Relaxed structures: P-3m1 HfTe2(0001) on P63mc ZnS(0001)A

4 cells of HfTe2(0001) on 4 of ZnS(0001)A, with [1-210] along [11-20]; the film is strained by −4.2% and −4.2% in the plane and +3.2% along its normal. The learned potential PET-MAD placed the film on the substrate, for up to three pairs of terminations. DFT then relaxed up to 6 Å on each side of the interface, with the rest of the substrate held and the rest of the film rigid, and the same atoms of each slab alone.

The interface (8 Hf, 32 S, 16 Te and 32 Zn atoms), relaxed in r2SCAN+rVV10:
88
Lattice="7.5918 0 0 -3.7959 6.5747 0 0 0 51.2" pbc="T T F"
S 3.794 2.159 6.894
S -1.864 5.505 6.897
S 1.863 5.505 6.897
Zn 3.795 0.009 7.774
Zn 2.279 3.515 7.83
Zn 5.309 3.516 7.828
Zn 3.794 6.139 7.829
S -0.002 0.02 10.093
S 3.795 0.003 10.12
S -1.886 3.282 10.093
S 1.881 3.282 10.092
Zn 1.915 1.089 10.878
Zn 5.675 1.089 10.877
Zn -0.002 4.406 10.877
Zn 3.793 4.387 10.889
S 1.898 1.096 13.21
S 5.694 1.096 13.21
S 0 4.383 13.21
S 3.796 4.383 13.21
Zn 0 0 13.989
Zn 3.796 0 13.989
Zn -1.898 3.287 13.989
Zn 1.898 3.287 13.989
S 0 0 16.312
S 3.796 0 16.312
S -1.898 3.287 16.312
S 1.898 3.287 16.312
Zn 0 2.192 17.092
Zn 3.796 2.192 17.092
Zn -1.898 5.479 17.092
Zn 1.898 5.479 17.092
S 0 2.192 19.422
S 3.796 2.192 19.422
S -1.898 5.479 19.422
S 1.898 5.479 19.422
Zn 0 0 20.202
Zn 3.796 0 20.202
Zn -1.898 3.287 20.202
Zn 1.898 3.287 20.202
S 0 0 22.525
S 3.796 0 22.525
S -1.898 3.287 22.525
S 1.898 3.287 22.525
Zn 1.898 1.096 23.304
Zn 5.694 1.096 23.304
Zn 0 4.383 23.304
Zn 3.796 4.383 23.304
S 1.899 1.097 25.591
S 5.695 1.171 25.647
S -0.064 4.348 25.646
S 3.86 4.348 25.646
Zn 1.898 3.303 26.292
Zn 0.013 6.569 26.294
Zn 3.785 6.569 26.293
Zn -1.897 3.289 26.759
S 0 0.001 28.598
S 3.802 0.001 28.599
S 1.901 3.292 28.596
Zn 1.901 5.48 28.845
S -1.896 3.29 29.22
Zn 0.208 2.076 29.696
Zn 3.593 2.076 29.696
Zn -1.895 5.721 29.698
S 1.9 1.102 31.085
Te 3.809 0.019 33.708
Te 7.573 0.017 33.707
Te -1.899 3.316 33.666
Te 1.898 3.334 33.705
Hf -0.006 2.22 35.509
Hf 3.786 2.22 35.51
Hf -1.901 5.512 35.51
Hf 1.895 5.509 35.565
Te 1.889 1.129 37.326
Te 5.686 1.145 37.346
Te -0.024 4.407 37.346
Te 3.8 4.407 37.348
Te 3.766 0.047 40.628
Te 7.562 0.047 40.628
Te 1.868 3.335 40.628
Te 5.664 3.335 40.628
Hf -0.021 2.234 42.45
Hf 3.775 2.234 42.45
Hf -1.919 5.522 42.45
Hf 1.877 5.522 42.45
Te 1.87 1.141 44.273
Te 5.666 1.141 44.273
Te -0.028 4.428 44.273
Te 3.768 4.428 44.273

The strained slab of P-3m1 HfTe2(0001) alone (8 Hf and 16 Te atoms), relaxed in r2SCAN+rVV10:
24
Lattice="7.5918 0 0 -3.7959 6.5747 0 0 0 24" pbc="T T F"
Te 1.903 1.073 6.704
Te 5.699 1.072 6.704
Te 0.005 4.361 6.704
Te 3.802 4.36 6.704
Hf 1.899 3.266 8.53
Hf 5.694 3.268 8.53
Hf 0.001 6.553 8.53
Hf 3.797 6.555 8.531
Te -0.002 2.173 10.351
Te 3.793 2.174 10.351
Te -1.9 5.46 10.351
Te 1.895 5.461 10.351
Te 1.894 1.081 13.664
Te 5.69 1.081 13.664
Te -0.004 4.369 13.664
Te 3.792 4.369 13.664
Hf 1.903 3.268 15.486
Hf 5.698 3.268 15.486
Hf 0.005 6.556 15.486
Hf 3.8 6.556 15.486
Te -0.003 2.175 17.308
Te 3.793 2.175 17.308
Te -1.9 5.462 17.308
Te 1.896 5.462 17.308

The interface (8 Hf, 32 S, 16 Te and 32 Zn atoms), relaxed in r2SCAN+rVV10:
88
Lattice="7.5918 0 0 -3.7959 6.5747 0 0 0 51.2" pbc="T T F"
S -1.9 3.336 6.885
S -3.764 6.56 6.884
S -0.039 6.561 6.886
Zn -0.384 1.977 7.814
Zn 4.178 1.977 7.815
Zn -1.901 5.486 7.772
Zn 1.894 5.923 7.816
S 0.001 2.197 10.085
S 3.793 2.196 10.086
S -1.899 5.483 10.127
S 1.897 5.48 10.087
Zn -1.899 3.304 10.878
Zn 1.897 3.291 10.863
Zn -3.784 6.572 10.879
Zn -0.013 6.571 10.878
S 0 0 13.202
S 3.796 0 13.202
S -1.898 3.287 13.202
S 1.898 3.287 13.202
Zn 1.898 1.096 13.981
Zn 5.694 1.096 13.981
Zn 0 4.383 13.981
Zn 3.796 4.383 13.981
S 1.898 1.096 16.312
S 5.694 1.096 16.312
S 0 4.383 16.312
S 3.796 4.383 16.312
Zn 0 0 17.091
Zn 3.796 0 17.091
Zn -1.898 3.287 17.091
Zn 1.898 3.287 17.091
S 0 0 19.415
S 3.796 0 19.415
S -1.898 3.287 19.415
S 1.898 3.287 19.415
Zn 0 2.192 20.194
Zn 3.796 2.192 20.194
Zn -1.898 5.479 20.194
Zn 1.898 5.479 20.194
S 0 2.192 22.524
S 3.796 2.192 22.524
S -1.898 5.479 22.524
S 1.898 5.479 22.524
Zn 0 0 23.304
Zn 3.796 0 23.304
Zn -1.898 3.287 23.304
Zn 1.898 3.287 23.304
S -1.832 3.322 25.643
S 1.833 3.322 25.643
S 0.001 6.496 25.643
S 3.797 6.571 25.58
Zn 1.928 1.109 26.291
Zn 5.665 1.109 26.291
Zn 3.797 4.345 26.292
Zn 0.001 4.379 26.768
S 1.901 1.091 28.6
S 5.696 1.091 28.6
S 3.798 4.377 28.601
Zn 3.798 6.569 28.82
S 0.002 4.377 29.228
Zn 3.799 0.234 29.706
Zn 2.109 3.161 29.708
Zn 5.488 3.161 29.707
S 3.799 2.184 31.097
Te 1.883 1.07 33.721
Te 5.71 1.071 33.722
Te 0.001 4.367 33.681
Te 3.798 4.387 33.722
Hf 1.898 3.273 35.525
Hf 5.689 3.272 35.525
Hf -0.003 6.564 35.525
Hf 3.794 6.561 35.58
Te 3.789 2.18 37.341
Te -0.006 2.196 37.361
Te -1.89 5.46 37.363
Te 1.878 5.459 37.361
Te 1.871 1.096 40.643
Te 5.667 1.096 40.643
Te -0.027 4.383 40.643
Te 3.769 4.383 40.643
Hf 1.879 3.283 42.465
Hf 5.675 3.283 42.465
Hf -0.019 6.57 42.465
Hf 3.777 6.57 42.465
Te -0.026 2.19 44.287
Te 3.77 2.19 44.287
Te -1.924 5.477 44.287
Te 1.872 5.477 44.287
